Relaxed structures from a DFT study of CCOH adsorbed on Ru(10-15)

They can include metastable forms and reference structures, such as a clean host or a free molecule. Learned potentials proposed many of the starting structures, and made any amorphous part.

A slab (C2HORu80), relaxed in rev-vdW-DF2 with the first 40 atoms held:
84
Lattice="12.5651 0 0 -1.1695 10.7792 0 0 0 22.5" pbc="T T F"
Ru 6.883 0.747 6
Ru 6.591 3.442 6
Ru 6.299 6.136 6
Ru 6.006 8.831 6
Ru 0.308 0.034 6.134
Ru 0.016 2.728 6.134
Ru -0.276 5.423 6.134
Ru -0.569 8.118 6.134
Ru 4.544 1.856 6.804
Ru 4.252 4.551 6.804
Ru 3.96 7.246 6.804
Ru 3.667 9.941 6.804
Ru 10.535 1.143 6.937
Ru 10.242 3.838 6.937
Ru 9.95 6.533 6.937
Ru 9.657 9.227 6.937
Ru 2.498 0.271 7.607
Ru 2.205 2.966 7.607
Ru 1.913 5.661 7.607
Ru 1.621 8.355 7.607
Ru 8.196 2.252 7.741
Ru 7.903 4.947 7.741
Ru 7.611 7.642 7.741
Ru 7.318 10.337 7.741
Ru 0.159 1.381 8.411
Ru -0.134 4.075 8.411
Ru -0.426 6.77 8.411
Ru -0.718 9.465 8.411
Ru 6.149 0.667 8.544
Ru 5.857 3.362 8.544
Ru 5.564 6.057 8.544
Ru 5.272 8.752 8.544
Ru 10.385 2.49 9.214
Ru 10.092 5.185 9.214
Ru 9.8 7.88 9.214
Ru 9.508 10.574 9.214
Ru 3.81 1.777 9.348
Ru 3.518 4.471 9.348
Ru 3.225 7.166 9.348
Ru 2.933 9.861 9.348
Ru 8.336 0.909 10.01
Ru 8.059 3.601 10.009
Ru 7.751 6.29 10.01
Ru 7.445 8.988 9.988
Ru 1.769 0.197 10.12
Ru 1.474 2.886 10.112
Ru 1.185 5.581 10.113
Ru 0.893 8.271 10.122
Ru 5.995 2.024 10.797
Ru 5.702 4.699 10.8
Ru 5.422 7.414 10.805
Ru 5.129 10.091 10.805
Ru 11.975 1.288 10.949
Ru 11.675 3.993 10.941
Ru 11.387 6.7 10.948
Ru 11.103 9.384 10.95
Ru 3.634 3.122 11.643
Ru 3.348 5.815 11.648
Ru 3.053 8.513 11.643
Ru 3.931 0.423 11.651
Ru 9.627 2.4 11.741
Ru 9.333 5.11 11.739
Ru 9.074 7.748 11.717
Ru 8.77 10.546 11.716
Ru 1.601 1.557 12.331
Ru 1.281 4.229 12.321
Ru 1.021 6.902 12.331
Ru 0.707 9.621 12.327
Ru 7.523 0.852 12.475
Ru 7.266 3.516 12.473
Ru 6.945 6.173 12.476
Ru 6.679 8.906 12.608
Ru 11.899 2.663 13.086
Ru 11.609 5.341 13.087
Ru 11.307 8.088 13.127
Ru 11.023 10.693 13.128
Ru 5.309 1.943 13.233
Ru 5.021 4.632 13.237
Ru 4.735 7.33 13.237
C 8.613 9.113 13.185
Ru 4.444 10.027 13.238
C 9.73 9.232 14.076
O 9.577 9.216 15.432
H 8.624 9.104 15.64

A slab (C2HORu80), relaxed in rev-vdW-DF2 with the first 40 atoms held:
84
Lattice="12.5651 0 0 -1.1695 10.7792 0 0 0 22.5" pbc="T T F"
Ru 6.883 0.747 6
Ru 6.591 3.442 6
Ru 6.299 6.136 6
Ru 6.006 8.831 6
Ru 0.308 0.034 6.134
Ru 0.016 2.728 6.134
Ru -0.276 5.423 6.134
Ru -0.569 8.118 6.134
Ru 4.544 1.856 6.804
Ru 4.252 4.551 6.804
Ru 3.96 7.246 6.804
Ru 3.667 9.941 6.804
Ru 10.535 1.143 6.937
Ru 10.242 3.838 6.937
Ru 9.95 6.533 6.937
Ru 9.657 9.227 6.937
Ru 2.498 0.271 7.607
Ru 2.205 2.966 7.607
Ru 1.913 5.661 7.607
Ru 1.621 8.355 7.607
Ru 8.196 2.252 7.741
Ru 7.903 4.947 7.741
Ru 7.611 7.642 7.741
Ru 7.318 10.337 7.741
Ru 0.159 1.381 8.411
Ru -0.134 4.075 8.411
Ru -0.426 6.77 8.411
Ru -0.718 9.465 8.411
Ru 6.149 0.667 8.544
Ru 5.857 3.362 8.544
Ru 5.564 6.057 8.544
Ru 5.272 8.752 8.544
Ru 10.385 2.49 9.214
Ru 10.092 5.185 9.214
Ru 9.8 7.88 9.214
Ru 9.508 10.574 9.214
Ru 3.81 1.777 9.348
Ru 3.518 4.471 9.348
Ru 3.225 7.166 9.348
Ru 2.933 9.861 9.348
Ru 8.336 0.906 10.007
Ru 8.06 3.601 10.01
Ru 7.755 6.295 10.008
Ru 7.445 8.988 10.003
Ru 1.773 0.195 10.118
Ru 1.474 2.888 10.111
Ru 1.183 5.577 10.11
Ru 0.895 8.273 10.12
Ru 5.999 2.025 10.8
Ru 5.707 4.699 10.803
Ru 5.412 7.408 10.795
Ru 5.112 10.099 10.788
Ru 11.982 1.293 10.944
Ru 11.67 3.993 10.944
Ru 11.392 6.695 10.947
Ru 11.117 9.385 10.916
Ru 3.637 3.123 11.642
Ru 3.345 5.811 11.649
Ru 3.048 8.516 11.64
Ru 3.929 0.42 11.658
Ru 9.627 2.4 11.738
Ru 9.334 5.106 11.738
Ru 9.069 7.791 11.737
Ru 8.781 10.512 11.72
Ru 1.607 1.554 12.324
Ru 1.277 4.229 12.326
Ru 1.024 6.906 12.324
Ru 0.698 9.619 12.332
Ru 7.526 0.835 12.472
Ru 7.272 3.514 12.473
Ru 6.94 6.177 12.474
Ru 6.691 8.903 12.594
Ru 11.912 2.647 13.084
Ru 11.618 5.356 13.085
Ru 11.298 8.065 13.102
Ru 10.988 10.714 13.105
Ru 5.315 1.937 13.234
Ru 5.023 4.635 13.239
Ru 4.722 7.324 13.231
Ru 4.442 10.021 13.236
C 9.462 9.226 13.311
C 8.233 8.86 13.913
O 8.173 8.523 15.21
H 7.253 8.248 15.405

A slab (C2HORu80), relaxed in rev-vdW-DF2 with the first 40 atoms held:
84
Lattice="12.5651 0 0 -1.1695 10.7792 0 0 0 22.5" pbc="T T F"
Ru 6.883 0.747 6
Ru 6.591 3.442 6
Ru 6.299 6.136 6
Ru 6.006 8.831 6
Ru 0.308 0.034 6.134
Ru 0.016 2.728 6.134
Ru -0.276 5.423 6.134
Ru -0.569 8.118 6.134
Ru 4.544 1.856 6.804
Ru 4.252 4.551 6.804
Ru 3.96 7.246 6.804
Ru 3.667 9.941 6.804
Ru 10.535 1.143 6.937
Ru 10.242 3.838 6.937
Ru 9.95 6.533 6.937
Ru 9.657 9.227 6.937
Ru 2.498 0.271 7.607
Ru 2.205 2.966 7.607
Ru 1.913 5.661 7.607
Ru 1.621 8.355 7.607
Ru 8.196 2.252 7.741
Ru 7.903 4.947 7.741
Ru 7.611 7.642 7.741
Ru 7.318 10.337 7.741
Ru 0.159 1.381 8.411
Ru -0.134 4.075 8.411
Ru -0.426 6.77 8.411
Ru -0.718 9.465 8.411
Ru 6.149 0.667 8.544
Ru 5.857 3.362 8.544
Ru 5.564 6.057 8.544
Ru 5.272 8.752 8.544
Ru 10.385 2.49 9.214
Ru 10.092 5.185 9.214
Ru 9.8 7.88 9.214
Ru 9.508 10.574 9.214
Ru 3.81 1.777 9.348
Ru 3.518 4.471 9.348
Ru 3.225 7.166 9.348
Ru 2.933 9.861 9.348
Ru 8.322 0.904 10.003
Ru 8.048 3.6 10.008
Ru 7.767 6.296 10.01
Ru 7.458 8.988 10.007
Ru 1.772 0.189 10.121
Ru 1.48 2.889 10.117
Ru 1.181 5.584 10.11
Ru 0.892 8.274 10.111
Ru 5.995 2.011 10.796
Ru 5.706 4.721 10.8
Ru 5.415 7.395 10.803
Ru 5.115 10.098 10.787
Ru 11.994 1.302 10.916
Ru 11.686 3.989 10.947
Ru 11.378 6.688 10.944
Ru 11.103 9.392 10.945
Ru 3.924 0.43 11.642
Ru 3.344 5.819 11.643
Ru 9.652 2.421 11.737
Ru 3.634 3.117 11.654
Ru 9.335 5.099 11.739
Ru 9.04 7.804 11.736
Ru 3.055 8.509 11.651
Ru 8.783 10.479 11.722
Ru 1.575 1.534 12.331
Ru 1.313 4.249 12.323
Ru 0.986 6.923 12.326
Ru 0.732 9.6 12.325
Ru 7.227 3.542 12.473
Ru 6.979 6.213 12.473
Ru 6.651 8.886 12.473
Ru 7.568 0.827 12.594
Ru 11.888 2.631 13.102
Ru 11.621 5.346 13.085
Ru 11.323 8.053 13.085
Ru 10.983 10.757 13.105
Ru 5.307 1.945 13.235
Ru 5.019 4.636 13.235
Ru 4.733 7.334 13.238
Ru 4.439 10.03 13.232
C 10.345 1.1 13.311
C 9.065 1.209 13.91
O 8.936 1.537 15.204
H 7.978 1.619 15.395
